Relaxed structures from a DFT study of the fcc Ir(111) / 4 atomic planes of fcc Rh(111) / fcc Ir(111) junction

They can include metastable forms and reference structures, such as a clean host or a free molecule. Learned potentials proposed many of the starting structures, and made any amorphous part.

The stack (Ir40Rh16), relaxed in r2SCAN under constraints:
56
Lattice="5.4168 0 0 -2.7084 4.6911 0 0 0 42" pbc="T T F"
Ir 0 1.564 6.5
Ir 2.708 1.564 6.5
Ir -1.354 3.909 6.5
Ir 1.354 3.909 6.5
Ir 1.354 0.782 8.724
Ir 4.063 0.782 8.724
Ir 0 3.127 8.724
Ir 2.708 3.127 8.724
Ir -1.352 2.344 10.929
Ir 1.356 2.344 10.929
Ir -2.707 4.69 10.929
Ir 0.002 4.69 10.929
Ir 0.001 1.562 13.164
Ir 2.709 1.562 13.164
Ir -1.354 3.908 13.164
Ir 1.355 3.908 13.164
Ir 1.355 0.779 15.382
Ir 4.063 0.779 15.382
Ir 0.001 3.125 15.382
Ir 2.709 3.125 15.382
Rh 1.355 2.342 17.588
Rh 4.064 2.342 17.588
Rh 0.001 4.687 17.588
Rh 2.71 4.687 17.588
Rh -0.001 1.561 19.775
Rh 2.708 1.561 19.775
Rh -1.355 3.906 19.775
Rh 1.354 3.906 19.775
Rh 1.357 0.773 21.967
Rh 4.065 0.773 21.967
Rh 0.002 3.119 21.967
Rh 2.711 3.119 21.967
Rh -0.001 1.555 24.165
Rh 2.707 1.555 24.165
Rh -1.356 3.901 24.165
Rh 1.353 3.901 24.165
Ir 1.355 2.338 26.364
Ir 4.063 2.338 26.364
Ir 0.001 4.683 26.364
Ir 2.709 4.683 26.364
Ir 1.356 0.775 28.582
Ir 4.064 0.775 28.582
Ir 0.001 3.121 28.582
Ir 2.71 3.121 28.582
Ir 0.002 1.557 30.817
Ir 2.711 1.557 30.817
Ir -1.352 3.902 30.817
Ir 1.356 3.902 30.817
Ir 1.356 2.34 33.022
Ir 4.064 2.34 33.022
Ir 0.001 4.685 33.022
Ir 2.71 4.685 33.022
Ir 1.356 0.776 35.246
Ir 4.064 0.776 35.246
Ir 0.001 3.122 35.246
Ir 2.71 3.122 35.246

The stack (Ir40Rh16), relaxed in r2SCAN under constraints:
56
Lattice="5.4168 0 0 -2.7084 4.6911 0 0 0 42" pbc="T T F"
Ir 0 1.564 6.5
Ir 2.708 1.564 6.5
Ir -1.354 3.909 6.5
Ir 1.354 3.909 6.5
Ir 1.354 0.782 8.724
Ir 4.063 0.782 8.724
Ir 0 3.127 8.724
Ir 2.708 3.127 8.724
Ir -1.353 2.345 10.929
Ir 1.355 2.345 10.929
Ir -2.708 4.69 10.929
Ir 0.001 4.69 10.929
Ir 0 1.563 13.165
Ir 2.709 1.563 13.165
Ir -1.354 3.909 13.165
Ir 1.355 3.909 13.165
Ir 1.352 0.779 15.377
Ir 4.06 0.779 15.377
Ir -0.002 3.125 15.377
Ir 2.706 3.125 15.377
Rh 1.352 2.341 17.584
Rh 4.061 2.341 17.584
Rh -0.002 4.687 17.584
Rh 2.707 4.687 17.584
Rh 1.347 0.779 19.787
Rh 4.056 0.779 19.787
Rh -0.007 3.124 19.787
Rh 2.702 3.124 19.787
Rh -0.004 1.563 21.962
Rh 2.704 1.563 21.962
Rh -1.359 3.909 21.962
Rh 1.35 3.909 21.962
Rh 2.702 0 24.158
Rh 5.411 0 24.158
Rh 1.348 2.345 24.158
Rh 4.056 2.345 24.158
Ir 1.348 0.783 26.363
Ir 4.057 0.783 26.363
Ir -0.006 3.128 26.363
Ir 2.703 3.128 26.363
Ir -0.006 1.566 28.581
Ir 2.702 1.566 28.581
Ir -1.361 3.912 28.581
Ir 1.348 3.912 28.581
Ir 2.703 0.003 30.814
Ir 5.411 0.003 30.814
Ir 1.349 2.348 30.814
Ir 4.057 2.348 30.814
Ir 1.347 0.785 33.019
Ir 4.055 0.785 33.019
Ir -0.007 3.131 33.019
Ir 2.701 3.131 33.019
Ir -0.007 1.567 35.243
Ir 2.701 1.567 35.243
Ir -1.362 3.913 35.243
Ir 1.347 3.913 35.243

The stack (Ir40Rh16), relaxed in r2SCAN under constraints:
56
Lattice="5.4168 0 0 -2.7084 4.6911 0 0 0 42" pbc="T T F"
Ir 0 1.564 6.5
Ir 2.708 1.564 6.5
Ir -1.354 3.909 6.5
Ir 1.354 3.909 6.5
Ir 1.354 0.782 8.724
Ir 4.063 0.782 8.724
Ir 0 3.127 8.724
Ir 2.708 3.127 8.724
Ir -1.353 2.345 10.929
Ir 1.355 2.345 10.929
Ir -2.707 4.69 10.929
Ir 0.001 4.69 10.929
Ir 0 1.562 13.163
Ir 2.709 1.562 13.163
Ir -1.354 3.908 13.163
Ir 1.354 3.908 13.163
Ir 1.355 0.78 15.381
Ir 4.063 0.78 15.381
Ir 0.001 3.125 15.381
Ir 2.709 3.125 15.381
Rh 1.354 2.342 17.585
Rh 4.062 2.342 17.585
Rh -0.001 4.688 17.585
Rh 2.708 4.688 17.585
Rh 0.001 1.561 19.779
Rh 2.71 1.561 19.779
Rh -1.353 3.907 19.779
Rh 1.356 3.907 19.779
Rh 1.354 0.776 21.964
Rh 4.062 0.776 21.964
Rh 0 3.121 21.964
Rh 2.708 3.121 21.964
Rh 1.356 2.341 24.158
Rh 4.064 2.341 24.158
Rh 0.002 4.686 24.158
Rh 2.71 4.686 24.158
Ir 0.001 1.557 26.362
Ir 2.709 1.557 26.362
Ir -1.354 3.903 26.362
Ir 1.355 3.903 26.362
Ir 1.355 0.775 28.579
Ir 4.064 0.775 28.579
Ir 0.001 3.12 28.579
Ir 2.709 3.12 28.579
Ir 1.354 2.338 30.813
Ir 4.063 2.338 30.813
Ir 0 4.684 30.813
Ir 2.708 4.684 30.813
Ir 0.001 1.555 33.018
Ir 2.71 1.555 33.018
Ir -1.353 3.901 33.018
Ir 1.355 3.901 33.018
Ir 1.355 0.773 35.242
Ir 4.064 0.773 35.242
Ir 0.001 3.119 35.242
Ir 2.71 3.119 35.242

The stack (Ir40Rh16), relaxed in r2SCAN under constraints:
56
Lattice="5.4168 0 0 -2.7084 4.6911 0 0 0 42" pbc="T T F"
Ir 0 1.564 6.5
Ir 2.708 1.564 6.5
Ir -1.354 3.909 6.5
Ir 1.354 3.909 6.5
Ir 1.354 0.782 8.724
Ir 4.063 0.782 8.724
Ir 0 3.127 8.724
Ir 2.708 3.127 8.724
Ir -1.353 2.345 10.929
Ir 1.356 2.345 10.929
Ir -2.707 4.69 10.929
Ir 0.002 4.69 10.929
Ir 0.001 1.563 13.165
Ir 2.709 1.563 13.165
Ir -1.353 3.909 13.165
Ir 1.355 3.909 13.165
Ir 1.353 0.779 15.377
Ir 4.062 0.779 15.377
Ir -0.001 3.125 15.377
Ir 2.708 3.125 15.377
Rh 1.355 2.341 17.587
Rh 4.064 2.341 17.587
Rh 0.001 4.686 17.587
Rh 2.709 4.686 17.587
Rh 1.356 0.778 19.782
Rh 4.065 0.778 19.782
Rh 0.002 3.123 19.782
Rh 2.711 3.123 19.782
Rh 0.002 1.562 21.963
Rh 2.711 1.562 21.963
Rh -1.352 3.908 21.963
Rh 1.356 3.908 21.963
Rh 1.361 0.782 24.164
Rh 4.069 0.782 24.164
Rh 0.006 3.128 24.164
Rh 2.715 3.128 24.164
Ir -1.349 2.344 26.364
Ir 1.359 2.344 26.364
Ir -2.703 4.689 26.364
Ir 0.005 4.689 26.364
Ir 0.006 1.56 28.582
Ir 2.714 1.56 28.582
Ir -1.349 3.906 28.582
Ir 1.36 3.906 28.582
Ir 1.359 0.779 30.816
Ir 4.067 0.779 30.816
Ir 0.005 3.125 30.816
Ir 2.713 3.125 30.816
Ir -1.348 2.342 33.021
Ir 1.36 2.342 33.021
Ir -2.702 4.687 33.021
Ir 0.006 4.687 33.021
Ir 0.006 1.56 35.245
Ir 2.715 1.56 35.245
Ir -1.348 3.905 35.245
Ir 1.36 3.905 35.245

The stack (Ir40Rh16), relaxed in r2SCAN under constraints:
56
Lattice="5.4168 0 0 -2.7084 4.6911 0 0 0 42" pbc="T T F"
Ir 0 1.564 6.5
Ir 2.708 1.564 6.5
Ir -1.354 3.909 6.5
Ir 1.354 3.909 6.5
Ir 1.354 0.782 8.724
Ir 4.063 0.782 8.724
Ir 0 3.127 8.724
Ir 2.708 3.127 8.724
Ir -1.353 2.344 10.929
Ir 1.356 2.344 10.929
Ir -2.707 4.69 10.929
Ir 0.002 4.69 10.929
Ir 0.001 1.563 13.164
Ir 2.709 1.563 13.164
Ir -1.354 3.909 13.164
Ir 1.355 3.909 13.164
Ir 1.355 0.78 15.382
Ir 4.064 0.78 15.382
Ir 0.001 3.126 15.382
Ir 2.709 3.126 15.382
Rh 1.354 2.342 17.583
Rh 4.062 2.342 17.583
Rh 0 4.687 17.583
Rh 2.708 4.687 17.583
Rh 0.004 1.561 19.783
Rh 2.712 1.561 19.783
Rh -1.35 3.907 19.783
Rh 1.358 3.907 19.783
Rh 0.004 0.001 21.964
Rh 2.712 0.001 21.964
Rh -1.35 2.346 21.964
Rh 1.358 2.346 21.964
Rh 1.359 0.783 24.159
Rh 4.068 0.783 24.159
Rh 0.005 3.129 24.159
Rh 2.714 3.129 24.159
Ir -1.347 2.345 26.369
Ir 1.361 2.345 26.369
Ir -2.702 4.69 26.369
Ir 0.007 4.69 26.369
Ir 0.005 1.56 28.581
Ir 2.714 1.56 28.581
Ir -1.349 3.906 28.581
Ir 1.36 3.906 28.581
Ir 1.359 0.779 30.816
Ir 4.067 0.779 30.816
Ir 0.005 3.124 30.816
Ir 2.713 3.124 30.816
Ir -1.348 2.342 33.021
Ir 1.36 2.342 33.021
Ir -2.702 4.687 33.021
Ir 0.006 4.687 33.021
Ir 0.006 1.56 35.245
Ir 2.715 1.56 35.245
Ir -1.348 3.905 35.245
Ir 1.36 3.905 35.245

The stack (Ir40Rh16), relaxed in r2SCAN under constraints:
56
Lattice="5.4168 0 0 -2.7084 4.6911 0 0 0 42" pbc="T T F"
Ir 0 1.564 6.5
Ir 2.708 1.564 6.5
Ir -1.354 3.909 6.5
Ir 1.354 3.909 6.5
Ir 1.354 0.782 8.724
Ir 4.063 0.782 8.724
Ir 0 3.127 8.724
Ir 2.708 3.127 8.724
Ir -1.353 2.345 10.929
Ir 1.356 2.345 10.929
Ir -2.707 4.69 10.929
Ir 0.001 4.69 10.929
Ir 0.001 1.563 13.165
Ir 2.709 1.563 13.165
Ir -1.353 3.909 13.165
Ir 1.355 3.909 13.165
Ir 1.353 0.779 15.377
Ir 4.062 0.779 15.377
Ir -0.001 3.125 15.377
Ir 2.708 3.125 15.377
Rh 1.354 2.341 17.589
Rh 4.063 2.341 17.589
Rh 0 4.686 17.589
Rh 2.708 4.686 17.589
Rh 1.354 0.778 19.786
Rh 4.063 0.778 19.786
Rh 0 3.123 19.786
Rh 2.709 3.123 19.786
Rh 0.001 1.563 21.952
Rh 2.709 1.563 21.952
Rh -1.354 3.908 21.952
Rh 1.355 3.908 21.952
Rh 1.357 0.782 24.167
Rh 4.066 0.782 24.167
Rh 0.003 3.127 24.167
Rh 2.712 3.127 24.167
Ir 0.002 1.565 26.367
Ir 2.71 1.565 26.367
Ir -1.352 3.911 26.367
Ir 1.356 3.911 26.367
Ir 0.003 0.004 28.58
Ir 2.712 0.004 28.58
Ir -1.351 2.349 28.58
Ir 1.357 2.349 28.58
Ir 1.359 0.785 30.816
Ir 4.067 0.785 30.816
Ir 0.004 3.131 30.816
Ir 2.713 3.131 30.816
Ir 0.003 1.568 33.02
Ir 2.712 1.568 33.02
Ir -1.351 3.913 33.02
Ir 1.357 3.913 33.02
Ir 0.003 0.004 35.244
Ir 2.712 0.004 35.244
Ir -1.351 2.35 35.244
Ir 1.357 2.35 35.244

One of the parted halves (Ir20Rh16), relaxed in r2SCAN with the first 8 atoms held:
36
Lattice="5.4168 0 0 -2.7084 4.6911 0 0 0 42" pbc="T T F"
Ir 0 1.564 6.5
Ir 2.708 1.564 6.5
Ir -1.354 3.909 6.5
Ir 1.354 3.909 6.5
Ir 1.354 0.782 8.724
Ir 4.063 0.782 8.724
Ir 0 3.127 8.724
Ir 2.708 3.127 8.724
Ir 1.354 2.344 10.93
Ir 4.063 2.344 10.93
Ir 0 4.689 10.93
Ir 2.709 4.689 10.93
Ir -0.001 1.563 13.164
Ir 2.708 1.564 13.164
Ir -1.355 3.909 13.164
Ir 1.354 3.909 13.164
Ir 1.351 0.78 15.382
Ir 4.06 0.78 15.382
Ir -0.003 3.126 15.382
Ir 2.706 3.126 15.382
Rh 1.352 2.344 17.586
Rh 4.06 2.344 17.586
Rh -0.003 4.69 17.586
Rh 2.706 4.69 17.586
Rh -0.006 1.562 19.793
Rh 2.702 1.562 19.793
Rh -1.36 3.908 19.793
Rh 1.348 3.908 19.793
Rh 1.352 0.778 21.959
Rh 4.06 0.778 21.959
Rh -0.002 3.123 21.959
Rh 2.706 3.123 21.959
Rh 2.701 0.001 24.098
Rh 5.409 0.001 24.098
Rh 1.347 2.346 24.098
Rh 4.055 2.346 24.098

One of the parted halves (Ir20), relaxed in r2SCAN with the first 8 atoms held:
20
Lattice="5.4168 0 0 -2.7084 4.6911 0 0 0 42" pbc="T T F"
Ir 0.001 1.555 33.018
Ir 2.71 1.555 33.018
Ir -1.353 3.901 33.018
Ir 1.355 3.901 33.018
Ir 1.355 0.773 35.242
Ir 4.064 0.773 35.242
Ir 0.001 3.119 35.242
Ir 2.71 3.119 35.242
Ir -0.003 1.555 26.403
Ir 2.707 1.554 26.403
Ir -1.356 3.901 26.402
Ir 1.353 3.901 26.404
Ir 1.349 0.77 28.58
Ir 4.058 0.772 28.581
Ir -0.006 3.116 28.58
Ir 2.703 3.117 28.579
Ir 1.352 2.335 30.803
Ir 4.061 2.336 30.803
Ir -0.002 4.681 30.803
Ir 2.706 4.681 30.803
